Relaxed surfaces of HfCuSi2 (P4/nmm)

Miller indices refer to the conventional cell with roughly a = 3.7 Å, c = 8.9 Å. A slab's termination, or an adsorbate's site, needn't be the most stable one. Unless it was free, the lattice is the bulk crystal's, which may come from another functional.

A (111) slab (20 Cu, 20 Hf and 40 Si atoms), relaxed in r2SCAN:
80
Lattice="9.7084 0 0 -2.7613 9.9803 0 0 0 27.4388" pbc="T T F"
Si 5.142 1.423 7.588
Si 3.762 6.413 7.588
Si 7.315 2.023 8.177
Si 5.934 7.013 8.177
Hf 5.311 4.156 8.334
Hf 3.931 9.146 8.334
Cu 3.177 2.231 8.666
Cu 2.491 4.71 8.666
Cu 1.797 7.221 8.666
Cu 1.11 9.7 8.666
Si 1.757 0.486 9.355
Hf 0.188 2.738 9.403
Si 0.376 5.476 9.355
Hf -1.193 7.728 9.403
Si 8.018 0.788 10.141
Si 7.283 3.445 10.14
Si 6.637 5.778 10.141
Si 5.902 8.435 10.14
Si 3.837 3.748 10.384
Si 2.456 8.738 10.384
Hf 5.372 1.486 10.599
Hf 3.992 6.477 10.599
Cu 2.456 1.994 11.192
Cu 1.751 4.542 11.192
Cu 1.075 6.984 11.192
Cu 0.37 9.532 11.192
Hf 0.289 0.08 11.815
Hf -1.092 5.07 11.815
Si 0.353 2.784 12.048
Si -1.028 7.774 12.048
Si 7.281 0.676 12.493
Si 6.593 3.162 12.493
Si 5.9 5.667 12.493
Si 5.213 8.152 12.493
Si 3.855 1.067 12.891
Si 2.474 6.057 12.891
Hf 3.944 3.777 13.14
Hf 2.563 8.768 13.14
Cu 1.749 1.823 13.719
Cu 1.056 4.325 13.719
Cu 0.368 6.813 13.719
Cu -0.324 9.316 13.719
Hf 8.57 2.371 14.299
Hf 7.189 7.361 14.299
Si 0.331 0.092 14.547
Si -1.05 5.082 14.547
Si 6.613 0.482 14.946
Si 5.92 2.986 14.946
Si 5.233 5.472 14.946
Si 4.539 7.976 14.946
Si 2.452 3.365 15.39
Si 1.072 8.355 15.39
Hf 3.897 1.078 15.624
Hf 2.516 6.069 15.624
Cu 1.054 1.606 16.247
Cu 0.349 4.154 16.247
Cu -0.326 6.596 16.247
Cu -1.031 9.145 16.247
Hf 7.141 4.662 16.84
Hf 5.76 9.652 16.84
Si 8.677 2.4 17.055
Si 7.296 7.391 17.055
Si 5.877 0.37 17.298
Si 5.231 2.703 17.298
Si 4.496 5.36 17.298
Si 3.85 7.694 17.298
Hf 2.617 3.411 18.035
Hf 1.237 8.401 18.035
Si 2.429 0.672 18.084
Si 1.048 5.662 18.084
Cu 0.314 1.438 18.773
Cu -0.372 3.918 18.773
Cu -1.067 6.429 18.773
Cu -1.753 8.908 18.773
Hf 7.202 1.993 19.105
Hf 5.822 6.983 19.105
Si 5.199 4.126 19.262
Si 3.818 9.116 19.262
Si 7.371 4.726 19.85
Si 5.991 9.716 19.85

A (113) slab (24 Cu, 24 Hf and 48 Si atoms), relaxed in r2SCAN:
96
Lattice="10.3553 0 0 2.5888 11.8814 0 0 0 26.755" pbc="T T F"
Hf 5.177 0.978 8.159
Hf 10.355 0.978 8.159
Si 2.589 1.52 8.34
Si 7.766 1.52 8.34
Cu 1.289 3.503 8.436
Cu 3.888 3.503 8.436
Cu 6.467 3.503 8.436
Cu 9.065 3.503 8.436
Si 2.588 5.592 8.429
Si 7.766 5.592 8.429
Si 2.589 10.209 8.666
Si 7.767 10.209 8.666
Hf 5.177 5.966 9.098
Hf 10.355 5.966 9.098
Si 3.954 8.378 9.428
Si 6.4 8.377 9.429
Si 9.132 8.378 9.428
Si 11.578 8.377 9.429
Hf 5.178 10.948 9.837
Hf 10.355 10.948 9.837
Si 5.177 3.719 10.44
Si 10.355 3.719 10.44
Cu 1.346 1.765 10.484
Cu 3.831 1.765 10.485
Cu 6.524 1.765 10.484
Cu 9.008 1.765 10.485
Si 2.589 11.724 10.546
Si 7.766 11.724 10.546
Hf 2.589 4.392 11.027
Hf 7.766 4.392 11.027
Si 3.898 6.787 11.421
Si 6.456 6.787 11.421
Si 9.076 6.787 11.421
Si 11.634 6.787 11.421
Hf 2.589 9.248 11.745
Hf 7.766 9.248 11.745
Si 5.178 9.87 12.318
Si 10.356 9.87 12.318
Cu 1.321 0.028 12.448
Cu 3.856 0.028 12.448
Cu 6.499 0.028 12.448
Cu 9.034 0.028 12.448
Si 2.589 2.072 12.514
Si 7.767 2.072 12.514
Hf 5.178 2.666 12.982
Hf 10.355 2.666 12.982
Si 1.285 5.112 13.378
Si 3.892 5.113 13.377
Si 6.463 5.112 13.378
Si 9.07 5.113 13.377
Hf 5.178 7.559 13.773
Hf 10.355 7.559 13.773
Si 2.589 8.153 14.241
Si 7.766 8.153 14.241
Cu 3.856 10.197 14.307
Cu 6.499 10.197 14.307
Cu 9.034 10.197 14.307
Cu 11.676 10.197 14.307
Si 5.177 0.355 14.437
Si 10.355 0.355 14.437
Hf 2.589 0.977 15.01
Hf 7.767 0.977 15.01
Si 1.279 3.438 15.334
Si 3.899 3.438 15.334
Si 6.457 3.438 15.334
Si 9.077 3.438 15.334
Hf 2.589 5.833 15.728
Hf 7.766 5.833 15.728
Si 5.178 10.382 16.209
Si 10.355 10.382 16.209
Si 5.178 6.506 16.316
Si 10.356 6.506 16.316
Cu 3.831 8.46 16.271
Cu 6.524 8.46 16.271
Cu 9.009 8.46 16.271
Cu 11.702 8.46 16.271
Hf 2.589 11.159 16.918
Hf 7.766 11.159 16.918
Si 1.223 1.847 17.327
Si 3.955 1.848 17.326
Si 6.401 1.847 17.327
Si 9.132 1.848 17.326
Hf 5.178 4.259 17.657
Hf 10.356 4.259 17.657
Si 2.589 0.016 18.089
Si 7.766 0.016 18.089
Si 2.589 4.633 18.326
Si 7.767 4.633 18.326
Cu 3.888 6.722 18.319
Cu 6.468 6.722 18.319
Cu 9.066 6.722 18.319
Cu 11.645 6.722 18.319
Si 2.589 8.705 18.415
Si 7.767 8.705 18.415
Hf 5.178 9.247 18.596
Hf 10.356 9.247 18.596

A (102) slab (8 Cu, 8 Hf and 16 Si atoms), relaxed in r2SCAN:
32
Lattice="3.6611 0 0 0 11.5959 0 0 0 24.9361" pbc="T T F"
Cu 2.746 5.209 7.525
Si 2.746 10.872 7.656
Si 2.746 2.918 7.855
Hf 2.746 8.241 7.852
Si 0.915 6.408 8.191
Hf 0.915 1.066 8.849
Cu 0.915 4.051 8.781
Si 0.915 9.927 9.011
Cu 2.746 2.913 10.255
Hf 2.746 5.965 10.343
Si 2.746 8.749 10.481
Si 2.746 0.551 10.788
Si 0.915 4.114 11.192
Cu 0.915 1.758 11.746
Si 0.915 7.558 11.791
Hf 0.915 10.352 11.801
Hf 2.746 3.592 13.135
Si 2.746 6.386 13.145
Cu 2.746 0.59 13.19
Si 2.746 9.83 13.744
Si 0.915 1.797 14.149
Si 0.915 5.196 14.455
Hf 0.915 7.979 14.593
Cu 0.915 11.032 14.681
Si 2.746 4.018 15.926
Hf 2.746 1.282 16.087
Cu 2.746 9.893 16.155
Si 2.746 7.536 16.745
Hf 0.915 5.704 17.084
Si 0.915 11.026 17.081
Si 0.915 3.072 17.281
Cu 0.915 8.736 17.411

A (101) slab (8 Cu, 8 Hf and 16 Si atoms), relaxed in r2SCAN:
32
Lattice="3.6611 0 0 0 9.7084 0 0 0 28.0222" pbc="T T F"
Si 2.746 2.034 7.496
Cu 0.915 3.192 8.071
Si 2.746 7.896 8.21
Hf 0.915 0.267 8.836
Hf 2.746 5.347 9.047
Si 0.915 7.328 9.745
Cu 2.746 2.411 9.835
Si 0.915 3.862 10.317
Si 2.746 0.27 10.851
Cu 0.915 1.732 11.46
Si 2.746 6.619 11.508
Hf 2.746 3.973 12.339
Hf 0.915 8.558 12.304
Cu 2.746 1.046 13.134
Si 0.915 5.921 13.168
Si 0.915 2.471 13.721
Si 2.746 8.662 14.301
Cu 0.915 0.378 14.888
Si 2.746 5.212 14.854
Hf 2.746 2.575 15.718
Hf 0.915 7.16 15.683
Si 0.915 4.514 16.514
Cu 2.746 9.401 16.563
Si 0.915 1.155 17.171
Si 2.746 7.271 17.705
Cu 0.915 8.722 18.187
Si 2.746 3.805 18.277
Hf 0.915 5.786 18.975
Hf 2.746 1.157 19.186
Si 0.915 3.237 19.812
Cu 2.746 7.941 19.952
Si 0.915 9.099 20.527

A (203) slab (14 Cu, 14 Hf and 28 Si atoms), relaxed in r2SCAN:
56
Lattice="3.6611 0 0 0 21.0721 0 0 0 25.9688" pbc="T T F"
Si 2.746 1.458 7.639
Si 2.746 18.694 7.762
Cu 2.746 12.981 8.296
Hf 2.746 16.08 8.265
Cu 0.915 2.493 8.359
Hf 0.915 20.62 8.73
Si 0.915 14.277 8.777
Si 2.746 10.718 8.865
Si 2.746 6.983 9.113
Si 0.915 17.9 9.212
Hf 2.746 4.367 9.587
Cu 0.915 11.969 9.643
Cu 2.746 1.39 10.02
Hf 0.915 8.942 10.054
Si 0.915 6.221 10.573
Si 0.915 2.73 10.695
Si 2.746 20.206 10.716
Si 2.746 16.875 10.815
Hf 2.746 14.093 10.983
Cu 2.746 11.025 11.235
Cu 0.915 0.475 11.558
Si 2.746 8.746 12.05
Si 0.915 12.35 12.023
Hf 0.915 18.605 11.96
Si 2.746 5.262 12.217
Si 0.915 15.846 12.244
Hf 2.746 2.536 12.702
Cu 0.915 10.075 12.854
Cu 2.746 20.619 13.115
Hf 0.915 7.086 13.266
Si 2.746 14.849 13.725
Si 0.915 4.36 13.751
Si 0.915 0.877 13.919
Si 2.746 18.344 13.946
Hf 2.746 12.089 14.009
Cu 2.746 9.147 14.41
Cu 0.915 19.669 14.734
Hf 0.915 16.602 14.986
Si 0.915 13.82 15.154
Si 2.746 6.892 15.274
Si 0.915 10.488 15.253
Si 2.746 3.401 15.396
Hf 2.746 0.68 15.915
Cu 0.915 8.232 15.949
Cu 2.746 18.725 16.326
Hf 0.915 5.255 16.382
Si 2.746 12.794 16.757
Si 0.915 2.64 16.855
Si 0.915 19.976 17.104
Hf 2.746 10.074 17.239
Si 2.746 16.418 17.192
Cu 2.746 7.129 17.61
Hf 0.915 14.615 17.703
Cu 0.915 17.713 17.673
Si 0.915 12 18.207
Si 0.915 8.164 18.329

A (112) slab (10 Cu, 10 Hf and 20 Si atoms), relaxed in r2SCAN:
40
Lattice="5.1776 0 0 0 10.3758 0 0 0 24.6899" pbc="T T F"
Si 0 4.882 7.426
Cu 1.29 2.767 7.781
Cu 3.888 2.767 7.781
Si 1.35 7.731 7.937
Si 3.828 7.731 7.937
Hf 2.589 5.315 8.02
Hf 2.589 10.328 7.969
Si 0 0.827 8.051
Si 2.589 3.303 9.701
Hf 0 9.034 9.95
Cu 1.274 1.356 10.091
Cu 3.903 1.356 10.091
Si 1.308 6.519 10.137
Si 3.87 6.519 10.137
Hf 0 4.053 10.179
Si 2.589 9.714 10.482
Si 0 2.021 12.03
Cu 1.277 0.021 12.345
Cu 3.901 0.021 12.345
Si 1.312 5.208 12.345
Si 3.866 5.208 12.345
Hf 2.589 7.708 12.332
Hf 2.589 2.709 12.358
Si 0 8.396 12.66
Si 2.589 0.702 14.208
Hf 0 6.363 14.511
Si 1.308 3.898 14.552
Si 3.87 3.898 14.552
Cu 1.274 9.061 14.599
Cu 3.903 9.061 14.599
Hf 0 1.383 14.74
Si 2.589 7.114 14.989
Si 0 9.59 16.639
Hf 2.589 0.089 16.721
Hf 2.589 5.102 16.67
Si 1.35 2.686 16.753
Si 3.828 2.686 16.753
Cu 1.29 7.65 16.909
Cu 3.888 7.65 16.909
Si 0 5.535 17.264

A (001) slab (4 Cu, 4 Hf and 8 Si atoms), relaxed in r2SCAN with the first 8 atoms held:
16
Lattice="3.6611 0 0 0 3.6611 0 0 0 31.4529" pbc="T T F"
Si 2.746 0.915 11.996
Si 0.915 2.746 11.996
Hf 2.746 2.746 14.098
Si 0.915 0.915 14.961
Cu 2.746 0.915 16.492
Cu 0.915 2.746 16.492
Si 2.746 2.746 18.022
Hf 0.915 0.915 18.885
Cu 2.746 0.915 7.571
Cu 0.915 2.746 7.571
Si 2.746 2.746 9.035
Hf 0.915 0.915 9.873
Si 2.746 0.915 20.967
Si 0.915 2.746 20.967
Hf 2.746 2.746 23.094
Si 0.915 0.915 23.593

A (103) slab (10 Cu, 10 Hf and 20 Si atoms), relaxed in r2SCAN:
40
Lattice="3.6611 0 0 0 14.1945 0 0 0 25.4855" pbc="T T F"
Si 2.746 13.976 7.341
Cu 2.746 2.13 7.539
Si 0.915 9.396 7.848
Hf 0.915 12.064 7.992
Si 0.915 3.208 8.427
Cu 0.915 0.752 8.501
Hf 2.746 5.089 8.483
Si 2.746 7.87 8.69
Si 2.746 11.027 9.625
Cu 2.746 13.535 9.724
Si 0.915 6.449 9.981
Hf 2.746 2.317 10.447
Hf 0.915 9.123 10.518
Si 0.915 0.32 10.887
Cu 0.915 12.108 10.856
Si 2.746 5.035 11.126
Cu 2.746 10.683 12.02
Si 0.915 3.561 12.201
Si 2.746 8.273 12.308
Hf 2.746 13.63 12.685
Hf 0.915 6.29 12.801
Si 0.915 11.647 13.178
Si 2.746 2.164 13.284
Cu 0.915 9.237 13.466
Si 0.915 0.691 14.36
Si 2.746 5.406 14.598
Cu 2.746 7.812 14.629
Hf 0.915 3.409 15.038
Hf 2.746 10.797 14.967
Si 2.746 13.471 15.504
Cu 0.915 6.386 15.761
Si 0.915 8.893 15.86
Si 0.915 12.051 16.796
Hf 0.915 0.636 17.003
Cu 2.746 4.974 16.984
Si 2.746 2.518 17.058
Hf 2.746 7.856 17.494
Si 2.746 10.525 17.638
Cu 0.915 3.595 17.946
Si 0.915 5.944 18.145
